Relaxed structures: Ta(110) on LiTaO3(11−20) (lithium niobate structure)

The metal film is strained to fit the substrate, and the learned potential PET-MAD placed it. DFT then relaxed the substrate's upper half and the film's two nearest planes, with the rest of the film rigid.

The substrate's slab alone (16 Li, 48 O and 16 Ta atoms), relaxed in r2SCAN+rVV10:
80
Lattice="-6.9979 5.4349 0 -7.9607 -5.4349 0 0 0 29.9654" pbc="T T F"
Li -6.702 -1.518 5.5
Li -6.221 3.917 5.5
O -12.945 0.146 5.868
O -5.466 0.146 5.868
O -7.687 -3.07 6.185
O -7.205 2.365 6.185
O -8.052 -0.55 6.548
O -7.571 4.885 6.548
Ta -7.146 -4.715 7.097
O -10.702 -1.953 7.128
O -3.223 -1.953 7.128
Ta -6.665 0.72 7.097
Li -11.514 -0.266 7.16
Li -4.035 -0.266 7.16
Ta -8.926 -2.094 7.436
Ta -8.445 3.341 7.436
O -8.872 -3.904 8.319
O -13.277 -0.723 8.332
O -5.798 -0.723 8.332
O -8.391 1.531 8.319
Li -4.778 -2.41 8.436
Li -4.297 3.025 8.436
O -6.229 -3.633 8.541
O -5.748 1.802 8.541
O -8.604 -1.261 9.078
O -8.123 4.174 9.078
O -10.889 0.478 9.152
O -3.409 0.478 9.152
Ta -12.814 0.293 9.916
Ta -5.335 0.293 9.916
Ta -9.149 0.529 9.919
Ta -1.669 0.529 9.919
Li -7.641 -2.754 9.97
Li -7.16 2.681 9.97
O -7.619 -4.917 10.551
O -7.137 0.518 10.551
O -9.757 -3.256 10.812
O -9.275 2.179 10.812
O -12.426 -1.268 10.913
O -4.946 -1.267 10.914
O -9.598 -0.498 11.522
O -2.12 -0.498 11.522
O -12.162 1.416 11.468
O -4.683 1.417 11.467
O -7.374 -2.183 11.829
O -6.893 3.252 11.829
Li -11.384 -0.159 12.346
Li -3.909 -0.163 12.341
Li -14.884 -0.035 12.382
Li -7.407 -0.036 12.381
Ta -5.589 -2.496 12.506
Ta -9.33 -2.187 12.468
Ta -5.108 2.939 12.506
Ta -8.848 3.249 12.468
O -11.137 -2.217 13.118
O -3.658 -2.217 13.118
O -8.873 -3.979 13.278
O -13.212 -0.575 13.337
O -5.732 -0.575 13.336
O -8.392 1.456 13.278
O -8.7 -1.184 13.995
O -8.218 4.251 13.995
O -6.077 -3.292 14.149
O -5.597 2.143 14.148
O -10.883 0.627 14.835
O -3.403 0.628 14.837
Ta -8.917 0.732 14.906
Ta -1.438 0.732 14.907
Ta -12.835 0.131 15.011
Ta -5.356 0.131 15.01
Li -11.246 -2.567 15.231
Li -3.772 -2.572 15.231
Li -7.679 -2.31 15.235
Li -7.196 3.122 15.232
O -7.649 -5.137 15.692
O -7.168 0.298 15.691
O -9.449 -3.133 15.812
O -8.971 2.3 15.813
O -12.436 -1.323 15.957
O -4.959 -1.323 15.957

The substrate's slab alone (16 Li, 48 O and 16 Ta atoms), relaxed in r2SCAN+rVV10:
80
Lattice="-6.9979 5.4349 0 -7.9607 -5.4349 0 0 0 29.9654" pbc="T T F"
Li -6.702 -1.518 5.5
Li -6.221 3.917 5.5
O -12.945 0.146 5.868
O -5.466 0.146 5.868
O -7.687 -3.07 6.185
O -7.205 2.365 6.185
O -8.052 -0.55 6.548
O -7.571 4.885 6.548
Ta -7.146 -4.715 7.097
O -10.702 -1.953 7.128
O -3.223 -1.953 7.128
Ta -6.665 0.72 7.097
Li -11.514 -0.266 7.16
Li -4.035 -0.266 7.16
Ta -8.926 -2.094 7.436
Ta -8.445 3.341 7.436
O -8.872 -3.904 8.319
O -13.277 -0.723 8.332
O -5.798 -0.723 8.332
O -8.391 1.531 8.319
Li -4.778 -2.41 8.436
Li -4.297 3.025 8.436
O -6.229 -3.633 8.541
O -5.748 1.802 8.541
O -8.604 -1.261 9.078
O -8.123 4.174 9.078
O -10.889 0.478 9.152
O -3.409 0.478 9.152
Ta -12.814 0.293 9.916
Ta -5.335 0.293 9.916
Ta -9.149 0.529 9.919
Ta -1.669 0.529 9.919
Li -7.641 -2.754 9.97
Li -7.16 2.681 9.97
O -7.619 -4.917 10.551
O -7.137 0.518 10.551
O -9.757 -3.256 10.812
O -9.275 2.179 10.812
O -12.428 -1.268 10.91
O -4.948 -1.268 10.91
O -9.596 -0.504 11.518
O -2.116 -0.504 11.518
O -12.161 1.414 11.465
O -4.682 1.414 11.465
O -7.365 -2.181 11.838
O -6.883 3.254 11.838
Li -11.377 -0.172 12.311
Li -3.897 -0.172 12.311
Li -14.872 -0.034 12.387
Li -7.392 -0.034 12.387
Ta -5.574 -2.504 12.514
Ta -9.316 -2.19 12.47
Ta -5.092 2.931 12.514
Ta -8.835 3.245 12.47
O -11.126 -2.235 13.118
O -3.647 -2.235 13.118
O -8.869 -3.984 13.286
O -13.177 -0.579 13.346
O -5.698 -0.579 13.346
O -8.387 1.451 13.286
O -8.701 -1.176 13.993
O -8.219 4.259 13.993
O -6.07 -3.308 14.15
O -5.589 2.127 14.15
O -10.853 0.661 14.923
Ta -8.887 0.734 14.926
O -3.374 0.661 14.923
Ta -1.408 0.734 14.926
Ta -12.805 0.122 15.025
Ta -5.326 0.122 15.025
Li -7.639 -2.248 15.246
Li -7.158 3.187 15.246
Li -11.201 -2.6 15.277
Li -10.719 2.835 15.277
O -7.627 -5.201 15.699
O -7.146 0.234 15.699
O -9.365 -3.129 15.828
O -8.883 2.306 15.828
O -12.393 -1.341 15.952
O -4.913 -1.341 15.952

The strained film alone (40 Ta atoms), relaxed in r2SCAN+rVV10:
40
Lattice="-6.9979 5.4349 0 -7.9607 -5.4349 0 0 0 29.9654" pbc="T T F"
Ta -8.793 -3.988 18.507
Ta -10.796 -1.27 18.507
Ta -7.805 -1.27 18.507
Ta -4.813 -1.27 18.507
Ta -12.799 1.447 18.507
Ta -9.808 1.447 18.507
Ta -6.816 1.447 18.507
Ta -3.824 1.447 18.507
Ta -8.819 4.165 18.507
Ta -5.827 4.165 18.507
Ta -9.793 -2.629 20.646
Ta -6.801 -2.629 20.646
Ta -14.788 0.089 20.646
Ta -11.796 0.089 20.646
Ta -8.804 0.089 20.646
Ta -5.813 0.089 20.646
Ta -2.821 0.089 20.646
Ta -10.808 2.806 20.646
Ta -7.816 2.806 20.646
Ta -4.824 2.806 20.646
Ta -8.79 -3.987 22.885
Ta -10.793 -1.27 22.885
Ta -7.802 -1.27 22.885
Ta -4.81 -1.27 22.885
Ta -12.796 1.448 22.885
Ta -9.805 1.448 22.885
Ta -6.813 1.448 22.885
Ta -3.821 1.448 22.885
Ta -8.816 4.165 22.885
Ta -5.824 4.165 22.885
Ta -9.792 -2.629 25.215
Ta -6.8 -2.629 25.215
Ta -14.786 0.089 25.215
Ta -11.795 0.089 25.215
Ta -8.803 0.089 25.215
Ta -5.811 0.089 25.215
Ta -2.82 0.089 25.215
Ta -10.806 2.806 25.215
Ta -7.814 2.806 25.215
Ta -4.823 2.806 25.215
